Relaxed surfaces of OsIr5Ni10Te32 (C2/m)

Miller indices refer to the conventional cell with roughly a = 27.0 Å, b = 15.6 Å, c = 5.5 Å, beta = 90.0°. A slab's termination, or an adsorbate's site, needn't be the most stable one. Unless it was free, the lattice is the bulk crystal's, which may come from another functional.

A (001) slab with H added as an adsorbate (1 H, 10 Ir, 20 Ni, 2 Os and 64 Te atoms), relaxed in r2SCAN with the first 48 atoms held:
97
Lattice="15.6378 0 0 -7.7435 13.586 0 0 0 22.624" pbc="T T F"
Te 11.843 2.205 6.049
Te 0.071 2.304 5.988
Te 7.814 2.259 5.963
Te -1.866 5.635 6.036
Te 1.99 5.6 6.016
Te 5.968 5.619 6.013
Te 9.801 5.678 5.963
Te -3.877 9.052 5.967
Te 4.014 9.084 6.016
Te -5.702 12.4 6.005
Te 2.074 12.416 6.036
Te 5.928 12.383 5.988
Te -1.89 12.472 5.967
Te 3.916 2.257 6.067
Te 0.141 9.004 6.05
Te 7.872 9.066 6.067
Os -7.727 13.577 7.218
Ni 3.931 0.012 7.325
Ni -1.89 3.4 7.338
Ni 5.878 3.382 7.323
Ir 9.817 3.382 7.337
Ni 0.069 6.757 7.343
Ir 3.967 6.781 7.335
Ni 7.867 6.805 7.323
Ir -1.885 10.182 7.331
Ni 2.058 10.181 7.343
Ni 9.831 10.165 7.325
Ni 4.005 13.544 7.338
Ni 1.995 3.394 7.351
Ir -3.856 6.783 7.358
Ni 5.934 10.173 7.351
Ir 0.092 13.578 7.358
Te 13.667 1.145 8.585
Te 1.964 1.152 8.643
Te 5.848 1.157 8.612
Te 0.044 4.516 8.555
Te 7.806 4.551 8.55
Te 1.971 7.941 8.614
Te 9.785 7.932 8.612
Te 3.993 11.312 8.555
Te 7.866 11.309 8.643
Te -3.897 11.351 8.56
Te 9.797 1.124 8.72
Te 3.936 4.497 8.665
Te 11.769 4.518 8.72
Te -1.888 7.912 8.712
Te 5.936 7.94 8.665
Te 0.085 11.308 8.712
Te 7.938 2.204 11.401
Te 9.911 5.598 11.401
Te -3.759 8.999 11.406
Te -1.785 12.395 11.406
Te -1.761 5.564 11.504
Te 2.086 5.561 11.451
Te 6.056 5.568 11.492
Te 4.096 9.02 11.451
Te 2.189 12.361 11.504
Te 0.148 2.151 11.615
Te 4.045 2.207 11.561
Te 11.905 2.169 11.558
Te 0.219 8.959 11.564
Te 7.98 8.979 11.561
Te 6.099 12.392 11.615
Te -5.682 12.388 11.658
Ir -3.753 6.724 12.748
Ir 0.194 13.516 12.748
Ni -1.819 3.34 12.823
Ni 2.112 3.342 12.791
Ni 5.977 3.333 12.774
Ir 9.9 3.334 12.781
Ni 0.16 6.703 12.79
Ir 4.058 6.728 12.772
Ni 7.958 6.743 12.774
Ni -5.727 10.089 12.807
Ir -1.791 10.127 12.782
Ni 2.15 10.128 12.79
Ni 6.036 10.097 12.791
Ni 4.092 13.512 12.823
Ni -3.706 13.565 12.807
Os -7.622 13.515 13.229
Te 5.982 1.098 14.094
Te 4.032 4.442 14.108
Te 0.162 4.461 14.067
Te 7.883 4.506 14.076
Te -1.771 7.825 14.146
Te 9.902 7.845 14.094
Te 2.06 7.889 14.098
Te 6.031 7.884 14.108
Te 4.099 11.236 14.067
Te -3.798 11.293 14.084
Te 0.219 11.25 14.146
Te 9.9 1.043 14.157
Te 2.226 1.196 14.196
Te 13.622 1.171 14.199
Te 11.89 4.469 14.157
Te 7.958 11.059 14.196
H -7.602 13.504 14.828

A (001) slab with H added as an adsorbate (1 H, 10 Ir, 20 Ni, 2 Os and 64 Te atoms), relaxed in r2SCAN with the first 48 atoms held:
97
Lattice="15.6378 0 0 -7.7435 13.586 0 0 0 22.624" pbc="T T F"
Te 11.843 2.205 6.049
Te 0.071 2.304 5.988
Te 7.814 2.259 5.963
Te -1.866 5.635 6.036
Te 1.99 5.6 6.016
Te 5.968 5.619 6.013
Te 9.801 5.678 5.963
Te -3.877 9.052 5.967
Te 4.014 9.084 6.016
Te -5.702 12.4 6.005
Te 2.074 12.416 6.036
Te 5.928 12.383 5.988
Te -1.89 12.472 5.967
Te 3.916 2.257 6.067
Te 0.141 9.004 6.05
Te 7.872 9.066 6.067
Os -7.727 13.577 7.218
Ni 3.931 0.012 7.325
Ni -1.89 3.4 7.338
Ni 5.878 3.382 7.323
Ir 9.817 3.382 7.337
Ni 0.069 6.757 7.343
Ir 3.967 6.781 7.335
Ni 7.867 6.805 7.323
Ir -1.885 10.182 7.331
Ni 2.058 10.181 7.343
Ni 9.831 10.165 7.325
Ni 4.005 13.544 7.338
Ni 1.995 3.394 7.351
Ir -3.856 6.783 7.358
Ni 5.934 10.173 7.351
Ir 0.092 13.578 7.358
Te 13.667 1.145 8.585
Te 1.964 1.152 8.643
Te 5.848 1.157 8.612
Te 0.044 4.516 8.555
Te 7.806 4.551 8.55
Te 1.971 7.941 8.614
Te 9.785 7.932 8.612
Te 3.993 11.312 8.555
Te 7.866 11.309 8.643
Te -3.897 11.351 8.56
Te 9.797 1.124 8.72
Te 3.936 4.497 8.665
Te 11.769 4.518 8.72
Te -1.888 7.912 8.712
Te 5.936 7.94 8.665
Te 0.085 11.308 8.712
Te 7.97 2.146 11.43
Te 2.116 5.577 11.437
Te 9.96 5.561 11.415
Te -3.68 8.97 11.419
Te 4.214 8.96 11.39
Te -1.783 12.376 11.433
Te 0.188 2.197 11.458
Te 6.106 5.529 11.477
Te -1.714 5.562 11.508
Te 8.043 8.955 11.525
Te -5.636 12.339 11.513
Te 6.065 12.351 11.468
Te 11.949 2.131 11.562
Te 4.047 2.187 11.554
Te 2.143 12.305 11.62
Te 0.261 9.006 11.691
Ir 4.121 6.71 12.741
Ni 6.108 10.082 12.727
Ni -1.778 3.323 12.788
Ni 2.11 3.337 12.753
Ni 5.984 3.316 12.767
Ir 9.937 3.292 12.798
Ir -3.711 6.697 12.771
Ni 0.196 6.688 12.813
Ni 8.002 6.723 12.758
Ni 2.318 10.037 12.819
Ni -5.694 10.09 12.76
Ni -3.739 13.549 12.788
Ir 0.146 13.507 12.846
Ni 4.113 13.472 12.809
Ir -1.797 10.143 12.866
Os -7.611 13.515 12.865
Te 4.218 11.201 14.045
Te 2.087 1.136 14.13
Te 5.909 1.131 14.114
Te 13.748 1.089 14.111
Te 0.175 4.419 14.057
Te 4.032 4.424 14.086
Te 7.909 4.484 14.059
Te 2.138 7.838 14.11
Te 6.09 7.884 14.086
Te 9.926 7.858 14.069
H 1.3 10.634 14.112
Te 7.994 11.194 14.106
Te -3.865 11.307 14.098
Te 9.938 1.006 14.175
Te 11.931 4.425 14.161
Te -1.741 7.8 14.181
Te -0.209 11.481 14.519

A (001) slab with S added as an adsorbate (10 Ir, 20 Ni, 2 Os, 1 S and 64 Te atoms), relaxed in r2SCAN with the first 48 atoms held:
97
Lattice="15.6378 0 0 -7.7435 13.586 0 0 0 22.624" pbc="T T F"
Te 11.843 2.205 6.049
Te 0.071 2.304 5.988
Te 7.814 2.259 5.963
Te -1.866 5.635 6.036
Te 1.99 5.6 6.016
Te 5.968 5.619 6.013
Te 9.801 5.678 5.963
Te -3.877 9.052 5.967
Te 4.014 9.084 6.016
Te -5.702 12.4 6.005
Te 2.074 12.416 6.036
Te 5.928 12.383 5.988
Te -1.89 12.472 5.967
Te 3.916 2.257 6.067
Te 0.141 9.004 6.05
Te 7.872 9.066 6.067
Os -7.727 13.577 7.218
Ni 3.931 0.012 7.325
Ni -1.89 3.4 7.338
Ni 5.878 3.382 7.323
Ir 9.817 3.382 7.337
Ni 0.069 6.757 7.343
Ir 3.967 6.781 7.335
Ni 7.867 6.805 7.323
Ir -1.885 10.182 7.331
Ni 2.058 10.181 7.343
Ni 9.831 10.165 7.325
Ni 4.005 13.544 7.338
Ni 1.995 3.394 7.351
Ir -3.856 6.783 7.358
Ni 5.934 10.173 7.351
Ir 0.092 13.578 7.358
Te 13.667 1.145 8.585
Te 1.964 1.152 8.643
Te 5.848 1.157 8.612
Te 0.044 4.516 8.555
Te 7.806 4.551 8.55
Te 1.971 7.941 8.614
Te 9.785 7.932 8.612
Te 3.993 11.312 8.555
Te 7.866 11.309 8.643
Te -3.897 11.351 8.56
Te 9.797 1.124 8.72
Te 3.936 4.497 8.665
Te 11.769 4.518 8.72
Te -1.888 7.912 8.712
Te 5.936 7.94 8.665
Te 0.085 11.308 8.712
Te 7.935 2.207 11.407
Te 2.063 5.609 11.384
Te 9.906 5.599 11.407
Te -3.779 8.997 11.442
Te 4.043 9.017 11.384
Te -1.793 12.414 11.442
Te -1.764 5.544 11.508
Te 6.057 5.567 11.469
Te 0.195 8.973 11.525
Te 2.205 12.373 11.508
Te 0.134 2.109 11.63
Te 4.016 2.211 11.586
Te 11.909 2.167 11.575
Te 7.962 9.003 11.586
Te 6.128 12.425 11.63
Te -5.646 12.367 11.754
Ni 2.075 3.398 12.746
Ir 4.045 6.736 12.719
Ni 5.97 10.1 12.746
Ni -1.816 3.319 12.847
Ni 5.976 3.337 12.769
Ir 9.9 3.334 12.791
Ir -3.749 6.704 12.761
Ni 0.155 6.721 12.76
Ni 7.954 6.742 12.769
Ir -1.796 10.13 12.78
Ni 2.132 10.123 12.76
Ir 0.214 13.523 12.761
Ni 4.112 13.521 12.847
Ni -5.706 10.061 12.88
Ni -3.672 13.562 12.88
Os -7.585 13.494 13.252
Te 6.025 1.124 14.131
Te 0.161 4.487 14.051
Te 4.009 4.456 14.071
Te 7.879 4.509 14.076
Te -1.764 7.826 14.139
Te 9.902 7.795 14.131
Te 2.06 7.89 14.073
Te 6.008 7.896 14.071
Te 0.221 11.243 14.139
Te 4.076 11.224 14.051
Te -3.769 11.277 14.139
Te 9.919 1.048 14.172
Te 2.28 1.233 14.241
Te 11.895 4.449 14.172
Te 7.952 10.995 14.241
Te 13.662 1.148 14.268
S -6.871 13.079 15.505

A (001) slab with S added as an adsorbate (10 Ir, 20 Ni, 2 Os, 1 S and 64 Te atoms), relaxed in r2SCAN with the first 48 atoms held:
97
Lattice="15.6378 0 0 -7.7435 13.586 0 0 0 22.624" pbc="T T F"
Te 11.843 2.205 6.049
Te 0.071 2.304 5.988
Te 7.814 2.259 5.963
Te -1.866 5.635 6.036
Te 1.99 5.6 6.016
Te 5.968 5.619 6.013
Te 9.801 5.678 5.963
Te -3.877 9.052 5.967
Te 4.014 9.084 6.016
Te -5.702 12.4 6.005
Te 2.074 12.416 6.036
Te 5.928 12.383 5.988
Te -1.89 12.472 5.967
Te 3.916 2.257 6.067
Te 0.141 9.004 6.05
Te 7.872 9.066 6.067
Os -7.727 13.577 7.218
Ni 3.931 0.012 7.325
Ni -1.89 3.4 7.338
Ni 5.878 3.382 7.323
Ir 9.817 3.382 7.337
Ni 0.069 6.757 7.343
Ir 3.967 6.781 7.335
Ni 7.867 6.805 7.323
Ir -1.885 10.182 7.331
Ni 2.058 10.181 7.343
Ni 9.831 10.165 7.325
Ni 4.005 13.544 7.338
Ni 1.995 3.394 7.351
Ir -3.856 6.783 7.358
Ni 5.934 10.173 7.351
Ir 0.092 13.578 7.358
Te 13.667 1.145 8.585
Te 1.964 1.152 8.643
Te 5.848 1.157 8.612
Te 0.044 4.516 8.555
Te 7.806 4.551 8.55
Te 1.971 7.941 8.614
Te 9.785 7.932 8.612
Te 3.993 11.312 8.555
Te 7.866 11.309 8.643
Te -3.897 11.351 8.56
Te 9.797 1.124 8.72
Te 3.936 4.497 8.665
Te 11.769 4.518 8.72
Te -1.888 7.912 8.712
Te 5.936 7.94 8.665
Te 0.085 11.308 8.712
Te 7.953 2.207 11.394
Te 6.021 5.569 11.402
Te 9.903 5.644 11.413
Te 4.003 9.035 11.439
Te -3.84 9.081 11.438
Te -1.782 12.373 11.414
Te 6.004 12.392 11.445
Te 4.032 2.229 11.465
Te 0.073 2.274 11.502
Te 1.999 5.607 11.484
Te 7.907 9.04 11.518
Te 2.149 12.347 11.515
Te -5.712 12.453 11.482
Te 11.909 2.208 11.581
Te -1.822 5.731 11.783
Te 0.092 8.904 11.848
Ni 3.978 0.022 12.712
Ni 2.096 3.316 12.712
Ni 5.965 3.343 12.703
Ir 4.057 6.731 12.724
Ni 7.881 6.78 12.707
Ni 5.961 10.151 12.742
Ir 9.897 3.373 12.793
Ni 9.795 10.201 12.776
Ir 0.178 13.526 12.764
Ni 4.056 13.533 12.787
Ni -1.851 3.408 12.877
Ir -3.909 6.871 12.892
Ni 2.109 10.144 12.854
Ir -1.932 10.191 12.917
Os -7.705 13.556 12.872
Ni 0.29 6.608 13.116
Te 5.911 1.126 14.034
Te 4.025 4.417 14.031
Te 7.834 4.542 14.03
Te 2.061 1.142 14.095
Te 13.667 1.142 14.137
Te 0.22 4.266 14.145
Te 5.989 7.929 14.059
Te 9.657 7.962 14.101
Te 4.082 11.306 14.068
Te 7.843 11.27 14.132
Te -3.97 11.462 14.084
Te 9.886 1.079 14.155
Te 11.841 4.535 14.203
Te 2.217 7.928 14.189
Te 0.165 11.285 14.208
Te -2.577 8.304 14.655
S -0.627 7.023 15.113

A (001) slab (10 Ir, 20 Ni, 2 Os and 64 Te atoms), relaxed in r2SCAN with the first 48 atoms held:
96
Lattice="15.6378 0 0 -7.7435 13.586 0 0 0 22.624" pbc="T T F"
Te 11.843 2.205 6.049
Te 0.071 2.304 5.988
Te 7.814 2.259 5.963
Te -1.866 5.635 6.036
Te 1.99 5.6 6.016
Te 5.968 5.619 6.013
Te 9.801 5.678 5.963
Te -3.877 9.052 5.967
Te 4.014 9.084 6.016
Te -5.702 12.4 6.005
Te 2.074 12.416 6.036
Te 5.928 12.383 5.988
Te -1.89 12.472 5.967
Te 3.916 2.257 6.067
Te 0.141 9.004 6.05
Te 7.872 9.066 6.067
Os -7.727 13.577 7.218
Ni 3.931 0.012 7.325
Ni -1.89 3.4 7.338
Ni 5.878 3.382 7.323
Ir 9.817 3.382 7.337
Ni 0.069 6.757 7.343
Ir 3.967 6.781 7.335
Ni 7.867 6.805 7.323
Ir -1.885 10.182 7.331
Ni 2.058 10.181 7.343
Ni 9.831 10.165 7.325
Ni 4.005 13.544 7.338
Ni 1.995 3.394 7.351
Ir -3.856 6.783 7.358
Ni 5.934 10.173 7.351
Ir 0.092 13.578 7.358
Te 13.667 1.145 8.585
Te 1.964 1.152 8.643
Te 5.848 1.157 8.612
Te 0.044 4.516 8.555
Te 7.806 4.551 8.55
Te 1.971 7.941 8.614
Te 9.785 7.932 8.612
Te 3.993 11.312 8.555
Te 7.866 11.309 8.643
Te -3.897 11.351 8.56
Te 9.797 1.124 8.72
Te 3.936 4.497 8.665
Te 11.769 4.518 8.72
Te -1.888 7.912 8.712
Te 5.936 7.94 8.665
Te 0.085 11.308 8.712
Te 7.936 2.203 11.421
Te 9.904 5.602 11.422
Te -3.749 8.997 11.41
Te -1.775 12.392 11.416
Te 0.148 2.201 11.485
Te -1.768 5.579 11.515
Te 2.08 5.567 11.471
Te 6.049 5.567 11.515
Te 4.086 9.007 11.469
Te -5.641 12.369 11.541
Te 2.178 12.351 11.512
Te 6.055 12.352 11.483
Te 4.025 2.198 11.574
Te 11.918 2.159 11.564
Te 0.219 8.958 11.581
Te 7.98 8.998 11.574
Ni -1.808 3.345 12.8
Ni 2.087 3.333 12.78
Ni 5.966 3.326 12.788
Ir 9.907 3.329 12.797
Ir -3.764 6.732 12.769
Ni 0.154 6.703 12.81
Ir 4.052 6.722 12.799
Ni 7.954 6.754 12.788
Ni -5.721 10.112 12.79
Ir -1.793 10.129 12.79
Ni 2.15 10.126 12.807
Ni 6.028 10.111 12.779
Ni -3.72 13.549 12.791
Ir 0.195 13.518 12.77
Ni 4.096 13.498 12.801
Os -7.635 13.514 12.89
Te 2.097 1.117 14.137
Te 5.955 1.089 14.099
Te 13.728 1.112 14.123
Te 0.154 4.439 14.066
Te 4.01 4.418 14.117
Te 7.883 4.504 14.084
Te 2.055 7.889 14.122
Te 6.032 7.904 14.117
Te 9.889 7.876 14.099
Te 7.951 11.204 14.138
Te -3.817 11.304 14.086
Te 4.112 11.252 14.066
Te 9.921 1.038 14.163
Te 11.903 4.459 14.16
Te -1.779 7.832 14.166
Te 0.215 11.248 14.165

A (001) slab (10 Ir, 20 Ni, 2 Os and 64 Te atoms), relaxed in HSE06+D4 with the first 48 atoms held:
96
Lattice="15.6378 0 0 -7.7435 13.586 0 0 0 22.624" pbc="T T F"
Te 11.843 2.205 6.049
Te 0.071 2.304 5.988
Te 7.814 2.259 5.963
Te -1.866 5.635 6.036
Te 1.99 5.6 6.016
Te 5.968 5.619 6.013
Te 9.801 5.678 5.963
Te -3.877 9.052 5.967
Te 4.014 9.084 6.016
Te -5.702 12.4 6.005
Te 2.074 12.416 6.036
Te 5.928 12.383 5.988
Te -1.89 12.472 5.967
Te 3.916 2.257 6.067
Te 0.141 9.004 6.05
Te 7.872 9.066 6.067
Os -7.727 13.577 7.218
Ni 3.931 0.012 7.325
Ni -1.89 3.4 7.338
Ni 5.878 3.382 7.323
Ir 9.817 3.382 7.337
Ni 0.069 6.757 7.343
Ir 3.967 6.781 7.335
Ni 7.867 6.805 7.323
Ir -1.885 10.182 7.331
Ni 2.058 10.181 7.343
Ni 9.831 10.165 7.325
Ni 4.005 13.544 7.338
Ni 1.995 3.394 7.351
Ir -3.856 6.783 7.358
Ni 5.934 10.173 7.351
Ir 0.092 13.578 7.358
Te 13.667 1.145 8.585
Te 1.964 1.152 8.643
Te 5.848 1.157 8.612
Te 0.044 4.516 8.555
Te 7.806 4.551 8.55
Te 1.971 7.941 8.614
Te 9.785 7.932 8.612
Te 3.993 11.312 8.555
Te 7.866 11.309 8.643
Te -3.897 11.351 8.56
Te 9.797 1.124 8.72
Te 3.936 4.497 8.665
Te 11.769 4.518 8.72
Te -1.888 7.912 8.712
Te 5.936 7.94 8.665
Te 0.085 11.308 8.712
Te 0.072 2.245 11.117
Te 7.868 2.249 11.08
Te 2.002 5.629 11.097
Te 5.961 5.623 11.139
Te 9.836 5.636 11.08
Te -3.817 9.036 11.076
Te 3.995 9.059 11.097
Te -1.847 12.428 11.076
Te 5.979 12.411 11.117
Te 3.955 2.241 11.207
Te 11.832 2.211 11.216
Te -1.842 5.621 11.163
Te 0.128 9.012 11.228
Te 7.906 9.04 11.207
Te -5.722 12.411 11.177
Te 2.099 12.403 11.163
Ni 3.946 0.006 12.392
Ni -1.885 3.388 12.404
Ni 2.009 3.387 12.366
Ni 5.89 3.379 12.384
Ir 9.83 3.375 12.434
Ir -3.833 6.768 12.399
Ni 0.078 6.751 12.413
Ir 3.97 6.779 12.401
Ni 7.875 6.796 12.384
Ir -1.871 10.174 12.433
Ni 2.067 10.175 12.413
Ni 5.947 10.163 12.366
Ni 9.843 10.154 12.392
Ni 4.017 13.546 12.404
Ir 0.116 13.565 12.399
Os -7.71 13.566 12.485
Te 0.077 4.483 13.622
Te 4.037 11.299 13.622
Te 5.868 1.146 13.664
Te 9.852 1.074 13.745
Te 2.027 1.176 13.689
Te 13.646 1.157 13.688
Te 3.933 4.466 13.67
Te 11.84 4.495 13.745
Te 7.795 4.557 13.657
Te 1.97 7.942 13.688
Te 9.804 7.921 13.664
Te 5.962 7.958 13.67
Te 7.877 11.243 13.689
Te -3.907 11.357 13.659
Te -1.841 7.865 13.75
Te 0.15 11.291 13.75

A (001) slab with H added as an adsorbate (1 H, 10 Ir, 20 Ni, 2 Os and 64 Te atoms), relaxed in HSE06+D4 with the first 48 atoms held:
97
Lattice="15.6378 0 0 -7.7435 13.586 0 0 0 22.624" pbc="T T F"
Te 11.843 2.205 6.049
Te 0.071 2.304 5.988
Te 7.814 2.259 5.963
Te -1.866 5.635 6.036
Te 1.99 5.6 6.016
Te 5.968 5.619 6.013
Te 9.801 5.678 5.963
Te -3.877 9.052 5.967
Te 4.014 9.084 6.016
Te -5.702 12.4 6.005
Te 2.074 12.416 6.036
Te 5.928 12.383 5.988
Te -1.89 12.472 5.967
Te 3.916 2.257 6.067
Te 0.141 9.004 6.05
Te 7.872 9.066 6.067
Os -7.727 13.577 7.218
Ni 3.931 0.012 7.325
Ni -1.89 3.4 7.338
Ni 5.878 3.382 7.323
Ir 9.817 3.382 7.337
Ni 0.069 6.757 7.343
Ir 3.967 6.781 7.335
Ni 7.867 6.805 7.323
Ir -1.885 10.182 7.331
Ni 2.058 10.181 7.343
Ni 9.831 10.165 7.325
Ni 4.005 13.544 7.338
Ni 1.995 3.394 7.351
Ir -3.856 6.783 7.358
Ni 5.934 10.173 7.351
Ir 0.092 13.578 7.358
Te 13.667 1.145 8.585
Te 1.964 1.152 8.643
Te 5.848 1.157 8.612
Te 0.044 4.516 8.555
Te 7.806 4.551 8.55
Te 1.971 7.941 8.614
Te 9.785 7.932 8.612
Te 3.993 11.312 8.555
Te 7.866 11.309 8.643
Te -3.897 11.351 8.56
Te 9.797 1.124 8.72
Te 3.936 4.497 8.665
Te 11.769 4.518 8.72
Te -1.888 7.912 8.712
Te 5.936 7.94 8.665
Te 0.085 11.308 8.712
Te 7.871 2.25 11.081
Te 2.004 5.63 11.086
Te 5.968 5.619 11.132
Te 9.837 5.633 11.081
Te -3.824 9.036 11.08
Te 3.995 9.057 11.086
Te -1.85 12.434 11.08
Te 0.064 2.219 11.183
Te 11.813 2.222 11.208
Te 3.977 2.253 11.188
Te -1.842 5.618 11.159
Te 0.126 9.013 11.22
Te 7.906 9.015 11.188
Te -5.742 12.423 11.236
Te 2.102 12.404 11.159
Te 5.998 12.431 11.183
Ni 3.963 0.016 12.392
Ni -1.893 3.388 12.411
Ni 2.025 3.396 12.358
Ni 5.901 3.38 12.384
Ir 9.827 3.376 12.439
Ir -3.827 6.764 12.398
Ni 0.081 6.754 12.404
Ir 3.974 6.777 12.391
Ni 7.88 6.785 12.384
Ni 5.947 10.146 12.358
Ni 9.843 10.135 12.392
Ir -1.869 10.172 12.433
Ni 2.067 10.171 12.404
Ir 0.123 13.562 12.398
Ni 4.013 13.552 12.411
Os -7.702 13.562 12.714
Te 0.084 4.499 13.618
Te 4.027 11.286 13.618
Te 5.889 1.146 13.667
Te 2.135 1.238 13.703
Te 13.559 1.208 13.725
Te 3.944 4.474 13.665
Te 7.796 4.557 13.667
Te -1.834 7.862 13.745
Te 1.974 7.94 13.679
Te 5.961 7.944 13.665
Te 9.815 7.903 13.667
Te 7.876 11.118 13.703
Te 0.156 11.287 13.745
Te -3.896 11.35 13.657
Te 9.847 1.072 13.751
Te 11.838 4.5 13.751
H -7.67 13.543 14.31

A (001) slab with S added as an adsorbate (10 Ir, 20 Ni, 2 Os, 1 S and 64 Te atoms), relaxed in HSE06+D4 with the first 48 atoms held:
97
Lattice="15.6378 0 0 -7.7435 13.586 0 0 0 22.624" pbc="T T F"
Te 11.843 2.205 6.049
Te 0.071 2.304 5.988
Te 7.814 2.259 5.963
Te -1.866 5.635 6.036
Te 1.99 5.6 6.016
Te 5.968 5.619 6.013
Te 9.801 5.678 5.963
Te -3.877 9.052 5.967
Te 4.014 9.084 6.016
Te -5.702 12.4 6.005
Te 2.074 12.416 6.036
Te 5.928 12.383 5.988
Te -1.89 12.472 5.967
Te 3.916 2.257 6.067
Te 0.141 9.004 6.05
Te 7.872 9.066 6.067
Os -7.727 13.577 7.218
Ni 3.931 0.012 7.325
Ni -1.89 3.4 7.338
Ni 5.878 3.382 7.323
Ir 9.817 3.382 7.337
Ni 0.069 6.757 7.343
Ir 3.967 6.781 7.335
Ni 7.867 6.805 7.323
Ir -1.885 10.182 7.331
Ni 2.058 10.181 7.343
Ni 9.831 10.165 7.325
Ni 4.005 13.544 7.338
Ni 1.995 3.394 7.351
Ir -3.856 6.783 7.358
Ni 5.934 10.173 7.351
Ir 0.092 13.578 7.358
Te 13.667 1.145 8.585
Te 1.964 1.152 8.643
Te 5.848 1.157 8.612
Te 0.044 4.516 8.555
Te 7.806 4.551 8.55
Te 1.971 7.941 8.614
Te 9.785 7.932 8.612
Te 3.993 11.312 8.555
Te 7.866 11.309 8.643
Te -3.897 11.351 8.56
Te 9.797 1.124 8.72
Te 3.936 4.497 8.665
Te 11.769 4.518 8.72
Te -1.888 7.912 8.712
Te 5.936 7.94 8.665
Te 0.085 11.308 8.712
Te 1.97 5.7 11.046
Te 3.918 9.052 11.046
Te 7.857 2.26 11.082
Te 5.959 5.624 11.122
Te 9.822 5.641 11.082
Te -3.856 9.04 11.108
Te -1.869 12.459 11.108
Te 0.052 2.184 11.189
Te 11.812 2.223 11.22
Te 3.939 2.268 11.207
Te -1.849 5.606 11.163
Te 0.089 9.035 11.193
Te 7.874 9.04 11.207
Te 2.108 12.416 11.163
Te 6.022 12.459 11.189
Te -5.719 12.41 11.302
Ni 1.985 3.451 12.321
Ni 5.879 10.152 12.321
Ni -1.892 3.372 12.427
Ni 5.89 3.388 12.383
Ir 9.819 3.381 12.439
Ir -3.831 6.752 12.402
Ni 0.066 6.782 12.388
Ir 3.953 6.789 12.362
Ni 7.868 6.791 12.383
Ir -1.888 10.184 12.428
Ni 2.035 10.17 12.388
Ir 0.131 13.571 12.402
Ni 4.028 13.56 12.427
Ni 3.977 0.015 12.452
Ni 9.851 10.124 12.452
Os -7.674 13.546 12.733
Te 0.078 4.528 13.605
Te 3.915 4.484 13.641
Te 5.937 7.964 13.641
Te 3.999 11.276 13.605
Te 5.914 1.168 13.695
Te 2.165 1.263 13.748
Te 7.787 4.562 13.666
Te -1.841 7.871 13.738
Te 1.964 7.946 13.676
Te 9.808 7.87 13.695
Te 7.869 11.079 13.748
Te -3.887 11.345 13.694
Te 0.144 11.288 13.738
Te 9.858 1.08 13.755
Te 13.59 1.19 13.78
Te 11.837 4.487 13.755
S -6.996 13.151 14.991

A (001) slab with S added as an adsorbate (10 Ir, 20 Ni, 2 Os, 1 S and 64 Te atoms), relaxed in HSE06+D4 with the first 48 atoms held:
97
Lattice="15.6378 0 0 -7.7435 13.586 0 0 0 22.624" pbc="T T F"
Te 11.843 2.205 6.049
Te 0.071 2.304 5.988
Te 7.814 2.259 5.963
Te -1.866 5.635 6.036
Te 1.99 5.6 6.016
Te 5.968 5.619 6.013
Te 9.801 5.678 5.963
Te -3.877 9.052 5.967
Te 4.014 9.084 6.016
Te -5.702 12.4 6.005
Te 2.074 12.416 6.036
Te 5.928 12.383 5.988
Te -1.89 12.472 5.967
Te 3.916 2.257 6.067
Te 0.141 9.004 6.05
Te 7.872 9.066 6.067
Os -7.727 13.577 7.218
Ni 3.931 0.012 7.325
Ni -1.89 3.4 7.338
Ni 5.878 3.382 7.323
Ir 9.817 3.382 7.337
Ni 0.069 6.757 7.343
Ir 3.967 6.781 7.335
Ni 7.867 6.805 7.323
Ir -1.885 10.182 7.331
Ni 2.058 10.181 7.343
Ni 9.831 10.165 7.325
Ni 4.005 13.544 7.338
Ni 1.995 3.394 7.351
Ir -3.856 6.783 7.358
Ni 5.934 10.173 7.351
Ir 0.092 13.578 7.358
Te 13.667 1.145 8.585
Te 1.964 1.152 8.643
Te 5.848 1.157 8.612
Te 0.044 4.516 8.555
Te 7.806 4.551 8.55
Te 1.971 7.941 8.614
Te 9.785 7.932 8.612
Te 3.993 11.312 8.555
Te 7.866 11.309 8.643
Te -3.897 11.351 8.56
Te 9.797 1.124 8.72
Te 3.936 4.497 8.665
Te 11.769 4.518 8.72
Te -1.888 7.912 8.712
Te 5.936 7.94 8.665
Te 0.085 11.308 8.712
Te 7.917 2.232 11.09
Te 1.99 5.628 11.128
Te 5.982 5.592 11.09
Te 9.868 5.63 11.076
Te -3.865 9.096 11.088
Te 3.973 9.06 11.103
Te -1.803 12.396 11.077
Te 5.987 12.417 11.113
Te -5.738 12.482 11.15
Te 4.019 2.247 11.157
Te 0.054 2.298 11.162
Te 7.886 9.044 11.18
Te 2.114 12.382 11.184
Te 11.86 2.218 11.255
Te -1.861 5.738 11.39
Te 0.058 8.941 11.46
Ni 2.066 3.353 12.347
Ni 7.853 6.789 12.346
Ni 3.951 0.039 12.357
Ni 5.932 3.372 12.367
Ir 4.019 6.765 12.376
Ni 5.941 10.17 12.368
Ni 9.784 10.213 12.392
Ni 4.022 13.546 12.417
Ir 0.135 13.551 12.42
Os 0.019 0.007 12.499
Ni -1.89 3.43 12.484
Ir 9.858 3.386 12.459
Ir 11.701 6.87 12.5
Ir -1.953 10.21 12.538
Ni 2.068 10.169 12.469
Ni 0.243 6.635 12.695
Te 3.983 4.45 13.648
Te 5.87 1.146 13.65
Te 2.032 1.183 13.695
Te 13.628 1.162 13.717
Te 0.167 4.308 13.71
Te 7.804 4.569 13.654
Te 5.97 7.954 13.659
Te 9.644 7.979 13.678
Te 4.055 11.315 13.652
Te 7.837 11.281 13.709
Te -3.994 11.47 13.674
Te 9.864 1.079 13.762
Te 11.826 4.553 13.793
Te 2.144 7.957 13.761
Te 0.138 11.294 13.803
Te -2.597 8.307 14.217
S -0.669 7.025 14.68
